Relaxed structures from a DFT study of Al substituting for Sc at the coincidence interface of Al3Sc(111) with Ti-terminated TiN(111)

They can include metastable forms and reference structures, such as a clean host or a free molecule. Learned potentials proposed many of the starting structures, and made any amorphous part.

A slab (Al54N36Sc18Ti48, net moment 7.5 μB), relaxed in r2SCAN with the first 36 atoms held:
156
Lattice="8.6688 5.0049 0 -8.6688 5.0049 0 0 0 34.71" pbc="T T F"
N -1.446 0.846 12.681
N 1.444 0.838 12.676
N -2.883 3.336 12.681
N -0.008 3.336 12.681
N 2.896 3.336 12.681
N 5.771 3.336 12.681
N -1.446 5.843 12.676
N 4.333 5.843 12.676
N -4.336 5.851 12.681
N 1.444 5.851 12.681
N 0.006 8.341 12.681
N 2.881 8.341 12.681
Ti 0.006 0.007 13.844
Ti 1.444 2.498 13.844
Ti -5.787 5.012 13.844
Ti -2.884 5.012 13.844
Ti -0.008 5.012 13.844
Ti 2.895 5.012 13.844
Ti 5.772 5.012 13.844
Ti -1.446 7.503 13.844
Ti 4.333 7.503 13.844
Ti -1.446 2.506 13.908
Ti 4.334 2.506 13.908
Ti 1.444 7.511 13.908
Al 0.046 1.645 16.14
Al 2.842 1.645 16.14
Al -7.225 4.228 16.14
Al -1.446 4.228 16.14
Al 4.334 4.228 16.14
Al -2.844 6.65 16.14
Al -0.048 6.65 16.14
Al 5.732 6.65 16.14
Al 2.935 6.65 16.14
Sc -4.336 4.174 16.332
Sc 1.444 4.174 16.332
Sc 7.223 4.174 16.332
Ti 0 0.002 6.499
Ti -4.335 2.505 6.499
Ti -1.445 2.505 6.501
Ti 1.445 2.505 6.499
Ti 4.334 2.505 6.501
Ti -5.78 5.007 6.499
Ti -2.89 5.007 6.499
Ti 0 5.007 6.499
Ti 2.889 5.007 6.499
Ti 5.779 5.007 6.499
Ti -1.445 7.51 6.499
Ti 1.444 7.51 6.501
N -2.89 1.672 7.663
N -0.001 1.672 7.663
N 2.889 1.672 7.662
N -7.225 4.174 7.662
N -4.335 4.174 7.662
N -1.445 4.174 7.663
N 1.444 4.174 7.662
N 4.334 4.174 7.662
N 7.223 4.174 7.662
N -2.89 6.676 7.663
N -0.001 6.677 7.663
N 2.889 6.676 7.663
Ti -1.446 0.837 8.893
Ti 1.444 0.837 8.891
Ti -5.78 3.34 8.893
Ti -2.891 3.34 8.894
Ti 0 3.34 8.893
Ti 2.888 3.34 8.893
Ti 5.779 3.34 8.893
Ti -4.335 5.842 8.893
Ti -1.446 5.842 8.891
Ti 1.444 5.842 8.893
Ti 4.334 5.842 8.891
Ti -0.001 8.345 8.893
N -0.002 0.003 10.173
N -4.335 2.507 10.173
N -1.446 2.506 10.175
N 1.444 2.507 10.173
N 4.334 2.506 10.175
N -5.779 5.008 10.173
N -2.891 5.008 10.173
N 0 5.008 10.173
N 2.888 5.008 10.173
N 5.779 5.008 10.173
N -1.446 7.512 10.173
N 1.444 7.511 10.175
Ti -2.892 1.671 11.452
Ti 0 1.671 11.452
Ti 2.887 1.671 11.452
Ti -7.225 4.176 11.452
Ti -4.336 4.175 11.453
Ti -1.446 4.176 11.452
Ti 1.444 4.175 11.453
Ti 4.333 4.176 11.452
Ti 7.223 4.175 11.453
Ti -2.889 6.676 11.451
Ti -0.002 6.676 11.452
Ti 2.89 6.676 11.451
Al 0.016 0.017 18.61
Sc -1.446 2.507 18.591
Al 1.443 2.484 18.608
Sc 4.333 2.507 18.591
Al -5.798 5.021 18.611
Al -2.874 5.022 18.61
Al -0.018 5.021 18.611
Al 2.906 5.022 18.61
Al 5.761 5.021 18.611
Al -1.447 7.489 18.608
Sc 1.443 7.512 18.591
Al 4.332 7.489 18.608
Al -1.448 0.847 20.985
Sc 1.442 0.842 20.965
Al -5.787 3.342 20.986
Al -2.89 3.343 20.985
Al -0.007 3.342 20.985
Al 2.889 3.343 20.985
Al 5.772 3.342 20.985
Sc -1.448 5.847 20.964
Sc 4.331 5.847 20.964
Al -4.337 5.852 20.985
Al 1.442 5.852 20.985
Al 0 8.348 20.985
Al -2.894 1.679 23.346
Al -0.004 1.679 23.348
Al 2.885 1.679 23.347
Al -7.229 4.182 23.348
Al -1.45 4.182 23.348
Al 4.329 4.182 23.348
Al -2.894 6.684 23.347
Al -0.004 6.684 23.347
Al 2.885 6.684 23.347
Sc -4.34 4.183 23.356
Sc 1.439 4.183 23.356
Sc 7.219 4.183 23.356
Al -4.342 2.548 25.749
Sc -1.453 2.518 25.686
Sc 4.327 2.518 25.686
Sc 1.437 7.522 25.686
Al -1.452 7.553 25.749
Al 1.438 2.549 25.75
Al -5.762 5.005 25.753
Al -2.922 5.004 25.752
Al 0.017 5.005 25.751
Al 2.857 5.004 25.752
Al 5.796 5.005 25.751
Al 8.636 5.004 25.753
Sc 1.435 0.854 28.037
Sc -1.454 5.859 28.036
Sc 4.325 5.859 28.036
Al -5.761 3.371 28.205
Al -2.927 3.371 28.2
Al 0.018 3.371 28.205
Al 2.853 3.371 28.201
Al 5.798 3.371 28.204
Al -4.343 5.828 28.205
Al 1.436 5.828 28.204
Al 7.215 5.829 28.205
Al -0.037 8.376 28.201
